Relaxed crystal structures

HfMoTe (P4/nmm), relaxed in r2SCAN+rVV10:
{"group": "P4/nmm", "origin": 2, "cell": {"a": 3.522, "c": 10.551}, "sites": [["Mo", "2c", 0.25, 0.25, 0.0671], ["Hf", "2c", 0.25, 0.25, 0.7869], ["Te", "2c", 0.25, 0.25, 0.3524]]}

HfGeTe4 (P-3m1), relaxed in r2SCAN+rVV10:
{"group": "P-3m1", "cell": {"a": 3.905, "c": 13.645}, "sites": [["Hf", "1a", 0, 0, 0], ["Ge", "1b", 0, 0, 0.5], ["Te", "2d", "1/3", "2/3", 0.1304], ["Te", "2d", "1/3", "2/3", 0.6228]]}

SnSbTe (P-3m1), relaxed in r2SCAN+rVV10:
{"group": "P-3m1", "cell": {"a": 4.353, "c": 11.099}, "sites": [["Sn", "2d", "1/3", "2/3", 0.0665], ["Sb", "2c", 0, 0, 0.2372], ["Te", "2d", "2/3", "1/3", 0.3877]]}

TaVTe (P4/nmm), relaxed in r2SCAN+rVV10:
{"group": "P4/nmm", "origin": 2, "cell": {"a": 3.375, "c": 10.639}, "sites": [["V", "2c", 0.25, 0.25, 0.0648], ["Ta", "2c", 0.25, 0.25, 0.8033], ["Te", "2c", 0.25, 0.25, 0.3448]]}
